Relaxed structures: F-43m ZnTe(110) on Fd-3m La2Hf2O7(110)

3 cells of ZnTe(110) on 1 of La2Hf2O7(110), with [1-1-2] along [1-10]; the film is strained by +1.9% and +1.9% in the plane and −1.1% along its normal. The learned potential PET-MAD placed the film on the substrate, for up to three pairs of terminations. DFT then relaxed up to 6 Å on each side of the interface, with the rest of the substrate held and the rest of the film rigid, and the same atoms of each slab alone.

The interface (20 Hf, 20 La, 70 O, 27 Te and 27 Zn atoms), relaxed in r2SCAN+rVV10:
164
Lattice="7.5917 0 0 0 10.7363 0 0 0 51.84" pbc="T T F"
O 1.687 8.109 6.81
O 5.905 8.106 6.815
La 3.79 9.571 7.02
Hf 7.59 9.229 7.154
O 1.476 0.012 7.371
O 6.118 0.011 7.369
O 3.797 0.723 8.648
La 1.924 6.697 8.782
La 5.668 6.697 8.781
O 3.793 8.301 8.837
O 0 2.124 8.902
O 3.796 5.185 8.891
O 0.001 5.505 8.919
Hf 1.805 1.203 8.972
Hf 5.788 1.2 8.972
O 0.002 8.545 8.966
O 2.256 2.701 10.337
O 5.335 2.703 10.334
O 1.581 10.7 10.473
O 6.01 10.699 10.476
La 7.59 4.045 10.637
Hf 3.795 4.097 10.662
Hf 0 9.323 10.864
La 3.795 9.255 10.878
O 1.579 8.074 11.15
O 6.014 8.072 11.147
O 2.236 5.364 11.159
O 5.355 5.362 11.161
O 3.796 0 12.683
La 1.898 1.342 12.683
La 5.694 1.342 12.683
O 0 2.684 12.683
O 3.796 3.165 12.683
O 0 5.849 12.683
Hf 1.898 6.71 12.683
Hf 5.694 6.71 12.683
O 3.796 7.572 12.683
O 0 10.256 12.683
O 2.238 5.368 14.241
O 5.354 5.368 14.241
O 1.558 8.052 14.241
O 6.034 8.052 14.241
La 0 4.026 14.581
Hf 3.796 4.026 14.581
Hf 0 9.394 14.581
La 3.796 9.394 14.581
O 1.558 0 14.921
O 6.034 0 14.921
O 2.238 2.684 14.921
O 5.354 2.684 14.921
O 3.796 0.481 16.479
Hf 1.898 1.342 16.479
Hf 5.694 1.342 16.479
O 0 2.203 16.479
O 3.796 4.887 16.479
O 0 5.368 16.479
La 1.898 6.71 16.479
La 5.694 6.71 16.479
O 3.796 8.052 16.479
O 0 8.533 16.479
O 1.558 0 18.037
O 6.034 0 18.037
O 2.238 2.684 18.037
O 5.354 2.684 18.037
La 0 4.026 18.377
Hf 3.796 4.026 18.377
Hf 0 9.394 18.377
La 3.796 9.394 18.377
O 2.238 5.368 18.716
O 5.354 5.368 18.716
O 1.558 8.052 18.716
O 6.034 8.052 18.716
La 1.912 1.406 20.247
O 0.005 5.856 20.242
O 3.768 0.004 20.284
La 5.648 1.425 20.268
O 0.003 2.713 20.31
O 3.76 3.185 20.304
Hf 1.89 6.669 20.271
Hf 5.713 6.665 20.266
O 3.806 7.552 20.269
O 0.05 10.293 20.275
O 2.247 5.359 21.809
O 5.38 5.35 21.817
O 6.043 8.049 21.801
O 1.573 8.097 21.758
La 3.801 9.207 22.068
Hf 0.001 9.343 22.091
La 0.007 4.047 22.34
Hf 3.801 4.119 22.325
O 5.932 10.722 22.378
O 5.327 2.69 22.53
O 1.57 10.71 22.647
O 2.221 2.734 22.687
Hf 5.718 1.196 23.913
Hf 1.768 1.315 24.049
O 0.077 5.502 24.034
O 0.047 8.509 23.966
O 7.508 2.12 24.106
O 3.842 5.155 24.079
La 5.737 6.687 24.142
O 3.904 8.3 24.167
La 1.995 6.697 24.282
O 3.75 0.941 24.487
O 6.057 10.441 25.189
Hf 0.044 9.232 25.786
O 1.43 0.236 25.874
O 1.822 8.334 26.018
La 3.728 9.707 26.013
O 6.456 7.679 26.25
Zn 0.976 0.851 27.741
Te 1.087 3.432 27.657
Te 3.732 6.655 27.944
Zn 6.158 7.577 28.149
Te 6.271 10.344 28.344
Zn 3.373 4.182 28.534
Te 2.432 10.408 29.867
Zn 0.022 4.085 29.993
Zn 2.487 7.715 29.991
Te 0.014 6.734 30.111
Te 5.074 3.162 30.153
Zn 4.879 0.535 30.338
Zn 1.228 0.503 32.134
Te 1.234 3.177 32.17
Zn 3.727 4.154 32.225
Te 3.736 6.818 32.175
Zn 6.258 7.651 32.193
Te 6.31 10.315 32.295
Zn 4.996 0.529 34.323
Te 5.018 3.197 34.322
Zn 7.526 4.108 34.323
Te 7.549 6.776 34.322
Zn 2.465 7.687 34.323
Te 2.487 10.355 34.322
Te 1.222 3.197 36.45
Te 3.753 6.776 36.45
Te 6.283 10.355 36.45
Zn 1.2 0.529 36.451
Zn 3.731 4.108 36.451
Zn 6.261 7.687 36.451
Zn 4.996 0.529 38.578
Te 5.018 3.197 38.578
Zn 7.526 4.108 38.578
Te 7.549 6.776 38.578
Zn 2.465 7.687 38.578
Te 2.487 10.355 38.578
Zn 1.192 0.536 40.68
Te 1.212 3.206 40.714
Zn 3.723 4.115 40.68
Te 3.743 6.785 40.714
Zn 6.253 7.694 40.68
Te 6.274 10.363 40.714
Te 5.024 3.197 42.808
Te 7.555 6.776 42.808
Te 2.494 10.354 42.808
Zn 5.002 0.529 42.888
Zn 7.533 4.107 42.888
Zn 2.472 7.686 42.888
Zn 0.818 0.808 44.392
Zn 3.348 4.386 44.392
Zn 5.879 7.965 44.392
Te 1.105 3.29 45.102
Te 3.635 6.869 45.102
Te 6.166 10.448 45.102

The strained slab of F-43m ZnTe(110) alone (27 Te and 27 Zn atoms), relaxed in r2SCAN+rVV10:
54
Lattice="7.5917 0 0 0 10.7363 0 0 0 30.72" pbc="T T F"
Te 1.141 3.278 6.708
Te 3.674 6.856 6.711
Te 6.204 10.435 6.711
Zn 0.853 0.796 7.419
Zn 3.383 4.374 7.419
Zn 5.915 7.955 7.42
Zn 5.039 0.517 8.925
Zn 7.569 4.095 8.923
Zn 2.509 7.674 8.924
Te 5.061 3.186 9.005
Te 0.001 6.763 9.005
Te 2.531 10.343 9.004
Zn 1.228 0.525 11.13
Te 1.248 3.195 11.095
Zn 3.758 4.104 11.131
Te 3.779 6.773 11.096
Zn 6.289 7.682 11.13
Te 6.309 10.351 11.096
Zn 5.034 0.516 13.233
Te 5.056 3.184 13.232
Zn 7.565 4.095 13.233
Te 7.587 6.763 13.232
Zn 2.504 7.673 13.233
Te 2.526 10.342 13.232
Zn 1.238 0.516 15.36
Te 1.261 3.184 15.36
Zn 3.769 4.095 15.36
Te 3.791 6.763 15.36
Zn 6.3 7.673 15.36
Te 6.322 10.342 15.36
Zn 5.034 0.516 17.488
Te 5.056 3.184 17.487
Zn 7.565 4.095 17.488
Te 7.587 6.763 17.487
Zn 2.504 7.673 17.488
Te 2.526 10.342 17.487
Zn 1.23 0.523 19.59
Te 1.251 3.193 19.623
Zn 3.761 4.102 19.59
Te 3.781 6.771 19.623
Zn 6.292 7.681 19.59
Te 6.312 10.35 19.623
Te 5.063 3.184 21.717
Te 0.002 6.762 21.717
Te 2.532 10.341 21.717
Zn 5.041 0.515 21.797
Zn 7.571 4.094 21.797
Zn 2.51 7.673 21.797
Zn 0.856 0.794 23.302
Zn 3.387 4.373 23.302
Zn 5.917 7.952 23.302
Te 1.143 3.277 24.012
Te 3.674 6.856 24.012
Te 6.204 10.435 24.012
